Relaxed structures from a DFT study of an adlayer of atomic O on Si-terminated TiSi(210) (axes b < c < a)

They can include metastable forms and reference structures, such as a clean host or a free molecule. Learned potentials proposed many of the starting structures, and made any amorphous part.

A slab (O8Si32Ti32), relaxed in rev-vdW-DF2 with the first 36 atoms held:
72
Lattice="10.9641 0 0 -4.5495 8.8918 0 0 0 22.5" pbc="T T F"
Si -0.157 1.901 6
Si 4.657 3.206 6
Si -2.432 6.347 6
Si 2.382 7.652 6
Ti 2.087 3.151 6.142
Ti 6.984 4.295 6.142
Ti -0.188 7.597 6.142
Ti 4.709 8.741 6.142
Ti 1.447 0.019 6.636
Ti 6.344 1.162 6.636
Ti -0.828 4.465 6.636
Ti 4.069 5.608 6.636
Si 3.774 1.107 6.778
Si 8.588 2.413 6.778
Si 1.499 5.553 6.778
Si 6.313 6.859 6.778
Si 8.401 0.67 8.426
Si 2.251 1.975 8.426
Si 6.126 5.116 8.426
Si -0.024 6.421 8.426
Ti -0.319 1.92 8.568
Ti 4.578 3.064 8.568
Ti -2.594 6.366 8.568
Ti 2.303 7.51 8.568
Ti 7.73 3.234 9.062
Ti 1.663 4.377 9.062
Ti 5.455 7.68 9.062
Ti -0.612 8.823 9.062
Si 6.182 1.181 9.204
Si -0.907 4.322 9.204
Si 3.907 5.627 9.204
Si -3.182 8.768 9.204
Si -0.155 0.744 10.852
Si 3.72 3.885 10.852
Si -2.43 5.19 10.852
Si 1.445 8.331 10.852
Ti 8.246 0.689 10.996
Ti 2.156 1.837 10.998
Ti 5.958 5.118 11.012
Ti -0.099 6.279 10.986
Ti 5.327 2.011 11.482
Ti -0.734 3.16 11.471
Ti 3.028 6.433 11.479
Si 7.673 3.082 11.609
Si 1.496 4.375 11.593
Si 5.402 7.515 11.648
Ti -3.002 7.615 11.562
Si -0.779 8.865 11.624
Si -0.998 7.159 13.248
Si 3.821 8.309 13.201
Si 1.23 2.751 13.336
Si 6.211 3.873 13.28
Ti 3.544 3.949 13.432
Ti -2.513 5.085 13.386
Ti 10.635 0.602 13.457
Ti 1.249 8.38 13.453
Ti 0.65 5.346 13.815
Ti 7.93 1.803 13.905
Ti 2.909 0.858 14.001
Ti 5.658 6.327 14.033
Si 5.255 1.896 14.068
Si 2.985 6.328 14.08
Si -0.91 3.408 14.226
Si -3.132 7.762 14.606
O 9.658 1.847 14.814
O 3.875 2.407 14.844
O 7.547 6.127 14.838
O 6.397 1.047 14.928
O 4.153 5.487 14.936
O 1.591 6.754 14.874
O 6.218 8.114 14.896
O -2.179 8.742 15.504

A slab (O8Si32Ti32), relaxed in rev-vdW-DF2 with the first 36 atoms held:
72
Lattice="10.9641 0 0 -4.5495 8.8918 0 0 0 22.5" pbc="T T F"
Si -0.157 1.901 6
Si 4.657 3.206 6
Si -2.432 6.347 6
Si 2.382 7.652 6
Ti 2.087 3.151 6.142
Ti 6.984 4.295 6.142
Ti -0.188 7.597 6.142
Ti 4.709 8.741 6.142
Ti 1.447 0.019 6.636
Ti 6.344 1.162 6.636
Ti -0.828 4.465 6.636
Ti 4.069 5.608 6.636
Si 3.774 1.107 6.778
Si 8.588 2.413 6.778
Si 1.499 5.553 6.778
Si 6.313 6.859 6.778
Si 8.401 0.67 8.426
Si 2.251 1.975 8.426
Si 6.126 5.116 8.426
Si -0.024 6.421 8.426
Ti -0.319 1.92 8.568
Ti 4.578 3.064 8.568
Ti -2.594 6.366 8.568
Ti 2.303 7.51 8.568
Ti 7.73 3.234 9.062
Ti 1.663 4.377 9.062
Ti 5.455 7.68 9.062
Ti -0.612 8.823 9.062
Si 6.182 1.181 9.204
Si -0.907 4.322 9.204
Si 3.907 5.627 9.204
Si -3.182 8.768 9.204
Si -0.155 0.744 10.852
Si 3.72 3.885 10.852
Si -2.43 5.19 10.852
Si 1.445 8.331 10.852
Ti 8.245 0.689 10.983
Ti 2.144 1.849 11.003
Ti 5.963 5.105 11.041
Ti -0.086 6.269 10.994
Ti 5.348 2.022 11.486
Ti -0.733 3.154 11.473
Ti 3.025 6.42 11.474
Si 7.671 3.082 11.614
Si 1.5 4.37 11.649
Si 5.4 7.506 11.636
Ti -3.019 7.614 11.563
Si -0.774 8.881 11.581
Si -1.024 7.214 13.183
Si 3.801 8.304 13.165
Si 6.235 3.841 13.348
Ti 10.644 0.561 13.422
Si 1.384 2.728 13.434
Ti 3.654 4.014 13.397
Ti -2.435 5.082 13.41
Ti 1.216 8.432 13.471
Ti 2.887 0.75 13.906
Ti 7.762 1.708 13.9
Ti 0.545 5.438 13.902
Si -0.881 3.137 14.005
Ti 5.693 6.369 13.998
Si 2.982 6.355 14.06
Si 5.035 1.951 14.164
Si -3.171 7.819 14.687
O 9.49 1.821 14.814
O 7.574 6.177 14.825
O 6.285 1.048 14.934
O -0.912 4.554 14.883
O 4.149 5.478 14.879
O 1.605 6.809 14.866
O 6.181 8.148 14.957
O -2.175 8.797 15.528

A slab (O10Si32Ti32), relaxed in rev-vdW-DF2 with the first 36 atoms held:
74
Lattice="10.9641 0 0 -4.5495 8.8918 0 0 0 22.5" pbc="T T F"
Si -0.157 1.901 6
Si 4.657 3.206 6
Si -2.432 6.347 6
Si 2.382 7.652 6
Ti 2.087 3.151 6.142
Ti 6.984 4.295 6.142
Ti -0.188 7.597 6.142
Ti 4.709 8.741 6.142
Ti 1.447 0.019 6.636
Ti 6.344 1.162 6.636
Ti -0.828 4.465 6.636
Ti 4.069 5.608 6.636
Si 3.774 1.107 6.778
Si 8.588 2.413 6.778
Si 1.499 5.553 6.778
Si 6.313 6.859 6.778
Si 8.401 0.67 8.426
Si 2.251 1.975 8.426
Si 6.126 5.116 8.426
Si -0.024 6.421 8.426
Ti -0.319 1.92 8.568
Ti 4.578 3.064 8.568
Ti -2.594 6.366 8.568
Ti 2.303 7.51 8.568
Ti 7.73 3.234 9.062
Ti 1.663 4.377 9.062
Ti 5.455 7.68 9.062
Ti -0.612 8.823 9.062
Si 6.182 1.181 9.204
Si -0.907 4.322 9.204
Si 3.907 5.627 9.204
Si -3.182 8.768 9.204
Si -0.155 0.744 10.852
Si 3.72 3.885 10.852
Si -2.43 5.19 10.852
Si 1.445 8.331 10.852
Ti 8.234 0.675 10.976
Ti 2.194 1.819 10.987
Ti 5.984 5.165 10.954
Ti -0.102 6.278 10.986
Ti 5.34 1.955 11.549
Ti 3.061 6.445 11.463
Ti -3.061 7.588 11.5
Ti -0.734 3.183 11.553
Si 1.506 4.416 11.621
Si 5.335 7.559 11.589
Si 7.67 3.067 11.68
Si -0.799 8.801 11.672
Si 1.242 2.683 13.179
Si 5.976 3.961 13.167
Si -1.08 6.951 13.272
Si 3.858 8.319 13.336
Ti -0.182 0.574 13.432
Ti 3.498 3.818 13.415
Ti 8.267 4.947 13.443
O 5.896 1.316 13.539
Ti 1.164 8.206 13.474
Ti 5.599 6.334 13.817
Ti 2.848 0.852 14.009
Ti 0.722 5.226 14.027
Si -3.156 7.557 14.099
Ti 7.726 2.029 14.219
Si 3.151 6.152 14.199
Si -0.874 3.272 14.548
O 9.714 1.657 14.759
O 1.675 6.76 14.816
O 3.849 2.456 14.863
O 7.191 6.255 14.921
O 1.323 0.103 14.951
O 8.531 3.747 14.956
O 4.498 0.076 15.118
Si 5.203 1.547 15.086
O 0.142 4.174 15.466
O 6.579 1.959 15.796

A slab (O10Si32Ti32), relaxed in rev-vdW-DF2 with the first 36 atoms held:
74
Lattice="10.9641 0 0 -4.5495 8.8918 0 0 0 22.5" pbc="T T F"
Si -0.157 1.901 6
Si 4.657 3.206 6
Si -2.432 6.347 6
Si 2.382 7.652 6
Ti 2.087 3.151 6.142
Ti 6.984 4.295 6.142
Ti -0.188 7.597 6.142
Ti 4.709 8.741 6.142
Ti 1.447 0.019 6.636
Ti 6.344 1.162 6.636
Ti -0.828 4.465 6.636
Ti 4.069 5.608 6.636
Si 3.774 1.107 6.778
Si 8.588 2.413 6.778
Si 1.499 5.553 6.778
Si 6.313 6.859 6.778
Si 8.401 0.67 8.426
Si 2.251 1.975 8.426
Si 6.126 5.116 8.426
Si -0.024 6.421 8.426
Ti -0.319 1.92 8.568
Ti 4.578 3.064 8.568
Ti -2.594 6.366 8.568
Ti 2.303 7.51 8.568
Ti 7.73 3.234 9.062
Ti 1.663 4.377 9.062
Ti 5.455 7.68 9.062
Ti -0.612 8.823 9.062
Si 6.182 1.181 9.204
Si -0.907 4.322 9.204
Si 3.907 5.627 9.204
Si -3.182 8.768 9.204
Si -0.155 0.744 10.852
Si 3.72 3.885 10.852
Si -2.43 5.19 10.852
Si 1.445 8.331 10.852
Ti 5.982 5.178 10.949
Ti 8.24 0.671 10.974
Ti 2.18 1.822 10.985
Ti -0.097 6.278 10.985
Ti 5.33 1.955 11.549
Ti 3.05 6.438 11.472
Ti -3.054 7.604 11.457
Ti -0.721 3.174 11.562
Si 1.501 4.39 11.627
Si 5.351 7.55 11.629
Si -0.808 8.803 11.634
Si 7.682 3.068 11.671
Si 6.011 3.945 13.109
Si 1.284 2.651 13.246
Si -1.173 7.036 13.246
Si 3.796 8.371 13.301
Ti -0.293 0.628 13.402
Ti 3.536 3.905 13.483
Ti 8.267 5.007 13.466
Ti 1.061 8.257 13.473
O 5.849 1.35 13.551
Ti 2.932 0.787 13.928
Ti 5.592 6.273 13.922
Ti 0.581 5.223 13.981
Si 2.93 6.315 14.038
Ti 7.682 2.033 14.215
Si -3.229 7.817 14.226
Si -0.906 3.255 14.551
O 9.692 1.643 14.803
O 7.296 6.28 14.833
O 1.531 6.741 14.823
O 3.833 2.479 14.891
O 8.494 3.732 14.932
O 4.078 5.531 14.946
Si 5.175 1.577 15.119
O 4.495 0.093 15.158
O 0.08 4.192 15.465
O 6.568 1.968 15.809

A slab (O10Si32Ti32), relaxed in rev-vdW-DF2 with the first 36 atoms held:
74
Lattice="10.9641 0 0 -4.5495 8.8918 0 0 0 22.5" pbc="T T F"
Si -0.157 1.901 6
Si 4.657 3.206 6
Si -2.432 6.347 6
Si 2.382 7.652 6
Ti 2.087 3.151 6.142
Ti 6.984 4.295 6.142
Ti -0.188 7.597 6.142
Ti 4.709 8.741 6.142
Ti 1.447 0.019 6.636
Ti 6.344 1.162 6.636
Ti -0.828 4.465 6.636
Ti 4.069 5.608 6.636
Si 3.774 1.107 6.778
Si 8.588 2.413 6.778
Si 1.499 5.553 6.778
Si 6.313 6.859 6.778
Si 8.401 0.67 8.426
Si 2.251 1.975 8.426
Si 6.126 5.116 8.426
Si -0.024 6.421 8.426
Ti -0.319 1.92 8.568
Ti 4.578 3.064 8.568
Ti -2.594 6.366 8.568
Ti 2.303 7.51 8.568
Ti 7.73 3.234 9.062
Ti 1.663 4.377 9.062
Ti 5.455 7.68 9.062
Ti -0.612 8.823 9.062
Si 6.182 1.181 9.204
Si -0.907 4.322 9.204
Si 3.907 5.627 9.204
Si -3.182 8.768 9.204
Si -0.155 0.744 10.852
Si 3.72 3.885 10.852
Si -2.43 5.19 10.852
Si 1.445 8.331 10.852
Ti 2.219 1.827 10.937
Ti 8.235 0.711 10.987
Ti 5.967 5.179 10.963
Ti -0.09 6.266 10.978
Ti 3.016 6.405 11.465
Ti -3.07 7.611 11.525
Ti 5.354 1.962 11.568
Ti -0.749 3.183 11.551
Si 1.504 4.345 11.617
Si 5.286 7.564 11.599
Si 7.644 3.12 11.679
Si -0.793 8.793 11.688
Si 1.228 2.518 13.198
Si 5.962 4.048 13.237
Si -0.976 6.869 13.321
Si 3.645 8.289 13.256
Ti 8.275 5.039 13.448
Ti 1.133 8.241 13.414
O -3.2 8.475 13.417
Ti 10.524 0.403 13.533
O 5.884 1.382 13.513
Ti 3.459 3.798 13.46
Ti 5.336 6.384 13.823
Ti 0.717 5.078 13.94
Ti 7.699 2.095 14.156
Si 2.862 6.25 14.186
Ti 2.897 0.503 14.341
Si -0.882 3.273 14.569
Si -3.261 7.276 14.721
O 9.631 1.673 14.775
O 3.805 2.352 14.891
O 8.534 3.815 14.921
O 6.08 7.742 14.978
Si 5.247 1.592 15.076
O 4.742 0.042 15.171
O 0.156 4.147 15.481
O -2.386 8.337 15.67
O 6.602 2.075 15.768

A slab (O10Si32Ti32), relaxed in rev-vdW-DF2 with the first 36 atoms held:
74
Lattice="10.9641 0 0 -4.5495 8.8918 0 0 0 22.5" pbc="T T F"
Si -0.157 1.901 6
Si 4.657 3.206 6
Si -2.432 6.347 6
Si 2.382 7.652 6
Ti 2.087 3.151 6.142
Ti 6.984 4.295 6.142
Ti -0.188 7.597 6.142
Ti 4.709 8.741 6.142
Ti 1.447 0.019 6.636
Ti 6.344 1.162 6.636
Ti -0.828 4.465 6.636
Ti 4.069 5.608 6.636
Si 3.774 1.107 6.778
Si 8.588 2.413 6.778
Si 1.499 5.553 6.778
Si 6.313 6.859 6.778
Si 8.401 0.67 8.426
Si 2.251 1.975 8.426
Si 6.126 5.116 8.426
Si -0.024 6.421 8.426
Ti -0.319 1.92 8.568
Ti 4.578 3.064 8.568
Ti -2.594 6.366 8.568
Ti 2.303 7.51 8.568
Ti 7.73 3.234 9.062
Ti 1.663 4.377 9.062
Ti 5.455 7.68 9.062
Ti -0.612 8.823 9.062
Si 6.182 1.181 9.204
Si -0.907 4.322 9.204
Si 3.907 5.627 9.204
Si -3.182 8.768 9.204
Si -0.155 0.744 10.852
Si 3.72 3.885 10.852
Si -2.43 5.19 10.852
Si 1.445 8.331 10.852
Ti 8.233 0.673 11.014
Ti 2.181 1.832 10.963
Ti 5.975 5.142 11.022
Ti -0.106 6.293 11.011
Ti 5.311 1.996 11.472
Ti 3.046 6.451 11.495
Si 7.623 3.063 11.613
Ti -0.746 3.191 11.565
Si 1.521 4.396 11.649
Ti -3.012 7.643 11.587
Si -0.754 8.853 11.63
Si 5.358 7.527 11.655
Si 1.478 2.638 13.302
Si 6.088 3.855 13.287
Si -0.954 7.107 13.298
Ti -0.229 0.716 13.353
Ti 3.602 3.96 13.414
Ti 8.352 4.917 13.355
Ti 1.236 8.361 13.439
Si 3.87 8.382 13.357
O -0.867 3.988 13.502
O -3.389 8.239 13.619
Ti 7.838 1.939 13.912
Ti 2.926 0.738 13.988
Ti 0.735 5.146 14.121
Si 2.974 6.344 14.069
Ti 5.574 6.334 14.068
Si 5.228 1.855 14.204
O -1.923 6.391 14.678
O 9.831 1.694 14.848
O 4.056 5.396 14.93
O 1.573 6.787 14.867
Si -1.066 3.319 15.063
O 8.286 3.623 15.105
Si -2.996 7.586 15.152
O 6.58 6.906 15.596
O 0.105 4.205 15.723
O -2.193 8.87 15.701

A slab (O12Si32Ti32), relaxed in rev-vdW-DF2 with the first 36 atoms held:
76
Lattice="10.9641 0 0 -4.5495 8.8918 0 0 0 22.5" pbc="T T F"
Si -0.157 1.901 6
Si 4.657 3.206 6
Si -2.432 6.347 6
Si 2.382 7.652 6
Ti 2.087 3.151 6.142
Ti 6.984 4.295 6.142
Ti -0.188 7.597 6.142
Ti 4.709 8.741 6.142
Ti 1.447 0.019 6.636
Ti 6.344 1.162 6.636
Ti -0.828 4.465 6.636
Ti 4.069 5.608 6.636
Si 3.774 1.107 6.778
Si 8.588 2.413 6.778
Si 1.499 5.553 6.778
Si 6.313 6.859 6.778
Si 8.401 0.67 8.426
Si 2.251 1.975 8.426
Si 6.126 5.116 8.426
Si -0.024 6.421 8.426
Ti -0.319 1.92 8.568
Ti 4.578 3.064 8.568
Ti -2.594 6.366 8.568
Ti 2.303 7.51 8.568
Ti 7.73 3.234 9.062
Ti 1.663 4.377 9.062
Ti 5.455 7.68 9.062
Ti -0.612 8.823 9.062
Si 6.182 1.181 9.204
Si -0.907 4.322 9.204
Si 3.907 5.627 9.204
Si -3.182 8.768 9.204
Si -0.155 0.744 10.852
Si 3.72 3.885 10.852
Si -2.43 5.19 10.852
Si 1.445 8.331 10.852
Ti 8.226 0.697 10.994
Ti 2.234 1.794 10.959
Ti 5.973 5.177 10.982
Ti -0.094 6.277 11
Ti -0.734 3.184 11.527
Ti 3.012 6.431 11.475
Ti 5.338 1.956 11.603
Si 1.535 4.36 11.618
Ti -3.087 7.591 11.609
Si 5.261 7.558 11.572
Si 7.617 3.09 11.672
Si -0.801 8.784 11.715
Si 1.337 2.525 13.182
Si 6.038 4.103 13.299
Ti 10.594 0.623 13.38
Ti -2.521 4.966 13.367
Si -1.018 7.037 13.369
Ti 1.181 8.225 13.425
Si 3.773 8.326 13.37
O 5.91 1.355 13.547
Ti 3.525 3.823 13.467
O -0.889 3.883 13.46
O -3.729 7.938 13.616
Ti 0.764 5.064 13.98
Ti 5.535 6.492 13.955
Ti 2.819 0.745 14.153
Ti 7.691 2.078 14.234
Si 2.96 6.259 14.194
O -2.001 6.436 14.8
O 9.739 1.694 14.87
O 3.867 2.374 14.887
Si 5.239 1.5 15.11
Si -1.009 3.313 15.063
O 0.109 8.876 15.139
O 8.384 3.761 15.161
Si -3.221 7.495 15.201
O 0.209 4.181 15.647
O 1.878 0.03 15.684
O 6.395 6.741 15.656
O 6.601 1.911 15.835

A slab (O12Si32Ti32), relaxed in rev-vdW-DF2 with the first 36 atoms held:
76
Lattice="10.9641 0 0 -4.5495 8.8918 0 0 0 22.5" pbc="T T F"
Si -0.157 1.901 6
Si 4.657 3.206 6
Si -2.432 6.347 6
Si 2.382 7.652 6
Ti 2.087 3.151 6.142
Ti 6.984 4.295 6.142
Ti -0.188 7.597 6.142
Ti 4.709 8.741 6.142
Ti 1.447 0.019 6.636
Ti 6.344 1.162 6.636
Ti -0.828 4.465 6.636
Ti 4.069 5.608 6.636
Si 3.774 1.107 6.778
Si 8.588 2.413 6.778
Si 1.499 5.553 6.778
Si 6.313 6.859 6.778
Si 8.401 0.67 8.426
Si 2.251 1.975 8.426
Si 6.126 5.116 8.426
Si -0.024 6.421 8.426
Ti -0.319 1.92 8.568
Ti 4.578 3.064 8.568
Ti -2.594 6.366 8.568
Ti 2.303 7.51 8.568
Ti 7.73 3.234 9.062
Ti 1.663 4.377 9.062
Ti 5.455 7.68 9.062
Ti -0.612 8.823 9.062
Si 6.182 1.181 9.204
Si -0.907 4.322 9.204
Si 3.907 5.627 9.204
Si -3.182 8.768 9.204
Si -0.155 0.744 10.852
Si 3.72 3.885 10.852
Si -2.43 5.19 10.852
Si 1.445 8.331 10.852
Ti 2.233 1.819 10.908
Ti 8.238 0.729 10.976
Ti 5.966 5.185 10.974
Ti -0.053 6.26 10.963
Ti 3.016 6.399 11.447
Ti -0.752 3.18 11.537
Ti -3.098 7.615 11.519
Ti 5.335 1.958 11.574
Si 1.514 4.327 11.638
Si 5.265 7.574 11.601
Si 7.595 3.111 11.676
Si -0.801 8.788 11.672
Si 1.254 2.407 13.163
Si -1.096 6.896 13.197
Si 3.602 8.274 13.231
Si 5.933 4.01 13.268
O -3.279 8.442 13.433
O 5.834 1.274 13.534
Ti 3.431 3.706 13.459
O -0.999 3.895 13.461
Ti 8.241 5.008 13.482
Ti 1.068 8.133 13.526
Ti 10.467 0.426 13.584
Ti 5.355 6.382 13.815
Ti 0.658 5.022 14.015
Ti 7.609 2.062 14.214
Si 3 6.068 14.193
Ti 2.84 0.445 14.319
O 1.51 6.59 14.83
Si -3.33 7.261 14.77
O 9.563 1.693 14.882
O 3.741 2.296 14.9
Si -1.122 3.305 15.049
O 6.016 7.751 15.013
Si 5.17 1.521 15.088
O 8.296 3.817 15.189
O 0.087 8.877 15.196
O 0.124 4.099 15.664
O -2.446 8.318 15.694
O 6.513 1.969 15.814

A slab (O12Si32Ti32), relaxed in rev-vdW-DF2 with the first 36 atoms held:
76
Lattice="10.9641 0 0 -4.5495 8.8918 0 0 0 22.5" pbc="T T F"
Si -0.157 1.901 6
Si 4.657 3.206 6
Si -2.432 6.347 6
Si 2.382 7.652 6
Ti 2.087 3.151 6.142
Ti 6.984 4.295 6.142
Ti -0.188 7.597 6.142
Ti 4.709 8.741 6.142
Ti 1.447 0.019 6.636
Ti 6.344 1.162 6.636
Ti -0.828 4.465 6.636
Ti 4.069 5.608 6.636
Si 3.774 1.107 6.778
Si 8.588 2.413 6.778
Si 1.499 5.553 6.778
Si 6.313 6.859 6.778
Si 8.401 0.67 8.426
Si 2.251 1.975 8.426
Si 6.126 5.116 8.426
Si -0.024 6.421 8.426
Ti -0.319 1.92 8.568
Ti 4.578 3.064 8.568
Ti -2.594 6.366 8.568
Ti 2.303 7.51 8.568
Ti 7.73 3.234 9.062
Ti 1.663 4.377 9.062
Ti 5.455 7.68 9.062
Ti -0.612 8.823 9.062
Si 6.182 1.181 9.204
Si -0.907 4.322 9.204
Si 3.907 5.627 9.204
Si -3.182 8.768 9.204
Si -0.155 0.744 10.852
Si 3.72 3.885 10.852
Si -2.43 5.19 10.852
Si 1.445 8.331 10.852
Ti 8.236 0.659 11.02
Ti 2.2 1.826 10.956
Ti 5.977 5.123 11.007
Ti -0.122 6.302 11.019
Ti 5.31 1.991 11.469
Ti 3.047 6.461 11.482
Si 7.642 3.042 11.638
Ti -0.746 3.197 11.556
Si 1.514 4.426 11.624
Si 5.384 7.501 11.632
Ti -2.996 7.639 11.58
Si -0.759 8.856 11.64
Si 1.348 2.644 13.188
Ti -0.229 0.688 13.348
Si 6.104 3.92 13.255
Ti 8.389 4.953 13.346
Si -0.937 7.163 13.328
Si 3.938 8.321 13.31
Ti 1.302 8.367 13.445
Ti 3.519 3.912 13.491
O -0.862 3.991 13.513
O -3.39 8.208 13.619
Ti 2.814 0.81 14.025
Si 5.241 1.878 14.049
Ti 7.906 1.871 14.049
Ti 0.745 5.162 14.098
Si 2.991 6.33 14.081
Ti 5.562 6.289 14.082
O -1.896 6.413 14.7
O 9.846 1.708 14.846
O 6.388 1.021 14.918
O 3.882 2.316 14.873
O 1.592 6.781 14.872
O 4.047 5.405 14.985
Si -1.038 3.341 15.082
O 8.312 3.621 15.134
Si -3.015 7.572 15.164
O 6.575 6.867 15.603
O 2.26 0.004 15.724
O 0.144 4.218 15.722

A slab (O14Si32Ti32), relaxed in rev-vdW-DF2 with the first 36 atoms held:
78
Lattice="10.9641 0 0 -4.5495 8.8918 0 0 0 22.5" pbc="T T F"
Si -0.157 1.901 6
Si 4.657 3.206 6
Si -2.432 6.347 6
Si 2.382 7.652 6
Ti 2.087 3.151 6.142
Ti 6.984 4.295 6.142
Ti -0.188 7.597 6.142
Ti 4.709 8.741 6.142
Ti 1.447 0.019 6.636
Ti 6.344 1.162 6.636
Ti -0.828 4.465 6.636
Ti 4.069 5.608 6.636
Si 3.774 1.107 6.778
Si 8.588 2.413 6.778
Si 1.499 5.553 6.778
Si 6.313 6.859 6.778
Si 8.401 0.67 8.426
Si 2.251 1.975 8.426
Si 6.126 5.116 8.426
Si -0.024 6.421 8.426
Ti -0.319 1.92 8.568
Ti 4.578 3.064 8.568
Ti -2.594 6.366 8.568
Ti 2.303 7.51 8.568
Ti 7.73 3.234 9.062
Ti 1.663 4.377 9.062
Ti 5.455 7.68 9.062
Ti -0.612 8.823 9.062
Si 6.182 1.181 9.204
Si -0.907 4.322 9.204
Si 3.907 5.627 9.204
Si -3.182 8.768 9.204
Si -0.155 0.744 10.852
Si 3.72 3.885 10.852
Si -2.43 5.19 10.852
Si 1.445 8.331 10.852
Ti 8.241 0.679 10.977
Ti 2.206 1.808 10.956
Ti 5.98 5.178 10.977
Ti -0.083 6.28 11.005
Ti -0.728 3.192 11.535
Ti 3.021 6.433 11.474
Ti 5.336 1.959 11.576
Si 7.64 3.058 11.644
Si 1.524 4.373 11.624
Si 5.304 7.54 11.634
Ti -3.073 7.624 11.605
Si -0.801 8.813 11.672
Si 1.371 2.576 13.215
Si 6.084 4.016 13.194
Si -1.118 7.039 13.274
Si 3.773 8.377 13.326
Ti -0.346 0.677 13.375
Ti 8.394 4.96 13.359
O 5.852 1.329 13.534
O -0.912 3.896 13.477
Ti 3.584 3.888 13.505
Ti 1.07 8.228 13.483
O -3.513 8.188 13.655
Ti 0.686 5.08 14.034
Si 2.921 6.311 14.037
Ti 5.477 6.352 14.018
Ti 2.769 0.629 14.136
Ti 7.641 2.057 14.231
O -2.023 6.409 14.763
O 9.701 1.682 14.862
O 3.796 2.411 14.877
O 3.994 5.403 14.935
O 1.515 6.658 14.851
O 4.56 0.035 15.132
Si 5.158 1.544 15.094
Si -1.067 3.3 15.069
O 8.325 3.741 15.152
Si -3.185 7.521 15.223
O 6.411 6.795 15.62
O 0.144 4.152 15.679
O 6.532 1.92 15.816
O -2.576 8.88 15.809

A slab (O14Si32Ti32), relaxed in rev-vdW-DF2 with the first 36 atoms held:
78
Lattice="10.9641 0 0 -4.5495 8.8918 0 0 0 22.5" pbc="T T F"
Si -0.157 1.901 6
Si 4.657 3.206 6
Si -2.432 6.347 6
Si 2.382 7.652 6
Ti 2.087 3.151 6.142
Ti 6.984 4.295 6.142
Ti -0.188 7.597 6.142
Ti 4.709 8.741 6.142
Ti 1.447 0.019 6.636
Ti 6.344 1.162 6.636
Ti -0.828 4.465 6.636
Ti 4.069 5.608 6.636
Si 3.774 1.107 6.778
Si 8.588 2.413 6.778
Si 1.499 5.553 6.778
Si 6.313 6.859 6.778
Si 8.401 0.67 8.426
Si 2.251 1.975 8.426
Si 6.126 5.116 8.426
Si -0.024 6.421 8.426
Ti -0.319 1.92 8.568
Ti 4.578 3.064 8.568
Ti -2.594 6.366 8.568
Ti 2.303 7.51 8.568
Ti 7.73 3.234 9.062
Ti 1.663 4.377 9.062
Ti 5.455 7.68 9.062
Ti -0.612 8.823 9.062
Si 6.182 1.181 9.204
Si -0.907 4.322 9.204
Si 3.907 5.627 9.204
Si -3.182 8.768 9.204
Si -0.155 0.744 10.852
Si 3.72 3.885 10.852
Si -2.43 5.19 10.852
Si 1.445 8.331 10.852
Ti 8.252 0.727 10.942
Ti 2.229 1.81 10.924
Ti 5.979 5.194 10.931
Ti -0.066 6.264 10.954
Ti -0.793 3.189 11.544
Ti 3.045 6.362 11.541
Ti -3.096 7.632 11.525
Ti 5.321 1.925 11.562
Si -0.827 8.773 11.633
Si 7.564 3.104 11.653
Si 1.493 4.327 11.676
Si 5.314 7.551 11.653
Si 1.152 2.295 13.139
Si 5.768 4.015 13.149
Si 3.56 8.327 13.144
Si -1.211 6.944 13.159
Ti 8.166 4.949 13.445
Ti 10.326 0.554 13.499
O 5.784 1.288 13.526
Ti 3.286 3.579 13.502
O -1.047 3.939 13.499
Ti 1.012 8.177 13.46
Ti 2.897 0.557 14.089
Ti 7.532 2.063 14.148
Ti 0.61 4.922 14.117
Ti 5.373 6.483 14.061
Si 2.962 6.054 14.529
Si -3.376 7.788 14.628
O 7.258 6.175 14.705
O 1.432 6.669 14.671
O 9.439 1.722 14.852
O 3.768 2.235 14.892
O 2.428 4.528 14.935
O 6.027 8.216 14.953
Si 5.169 1.443 15.133
Si -1.268 3.315 15.082
O 8.142 3.788 15.133
O 0.095 8.809 15.158
O 4.19 6.42 15.513
O -2.42 8.629 15.607
O 6.516 1.913 15.816
O -0.059 4.087 15.76

A slab (O14Si32Ti32), relaxed in rev-vdW-DF2 with the first 36 atoms held:
78
Lattice="10.9641 0 0 -4.5495 8.8918 0 0 0 22.5" pbc="T T F"
Si -0.157 1.901 6
Si 4.657 3.206 6
Si -2.432 6.347 6
Si 2.382 7.652 6
Ti 2.087 3.151 6.142
Ti 6.984 4.295 6.142
Ti -0.188 7.597 6.142
Ti 4.709 8.741 6.142
Ti 1.447 0.019 6.636
Ti 6.344 1.162 6.636
Ti -0.828 4.465 6.636
Ti 4.069 5.608 6.636
Si 3.774 1.107 6.778
Si 8.588 2.413 6.778
Si 1.499 5.553 6.778
Si 6.313 6.859 6.778
Si 8.401 0.67 8.426
Si 2.251 1.975 8.426
Si 6.126 5.116 8.426
Si -0.024 6.421 8.426
Ti -0.319 1.92 8.568
Ti 4.578 3.064 8.568
Ti -2.594 6.366 8.568
Ti 2.303 7.51 8.568
Ti 7.73 3.234 9.062
Ti 1.663 4.377 9.062
Ti 5.455 7.68 9.062
Ti -0.612 8.823 9.062
Si 6.182 1.181 9.204
Si -0.907 4.322 9.204
Si 3.907 5.627 9.204
Si -3.182 8.768 9.204
Si -0.155 0.744 10.852
Si 3.72 3.885 10.852
Si -2.43 5.19 10.852
Si 1.445 8.331 10.852
Ti 8.239 0.71 10.947
Ti 2.201 1.843 10.939
Ti 5.984 5.165 10.957
Ti -0.116 6.303 10.985
Ti 5.344 1.958 11.54
Ti -0.778 3.159 11.519
Ti 3.078 6.414 11.548
Ti -3.061 7.595 11.5
Si 5.332 7.55 11.608
Si -0.822 8.847 11.609
Si 7.615 3.077 11.683
Si 1.487 4.43 11.699
Si 1.218 2.529 13.105
Si 5.904 3.96 13.189
Si -1.106 7.015 13.214
Si 3.737 8.383 13.19
Ti 10.665 0.531 13.45
Ti 1.116 8.216 13.396
O 5.756 1.297 13.531
O -0.918 3.744 13.541
Ti 3.398 3.74 13.48
Ti 8.294 4.868 13.572
Ti 2.804 0.718 13.986
Ti 5.46 6.356 13.967
Si -3.294 7.567 14.048
Ti 7.563 1.96 14.184
Ti 0.614 4.916 14.442
O -1.105 5.966 14.544
Si 3 6.192 14.473
O 1.456 6.759 14.711
O 7.223 6.185 14.828
O 9.565 1.484 14.879
O 3.744 2.308 14.867
O 1.28 0.065 14.973
O 2.516 4.656 14.967
Si 5.096 1.425 15.119
Si -1.155 3.072 15.1
O -0.132 8.839 15.095
O 8.268 3.596 15.201
O 4.297 6.542 15.415
O 6.478 1.783 15.819
O 0.054 3.796 15.864
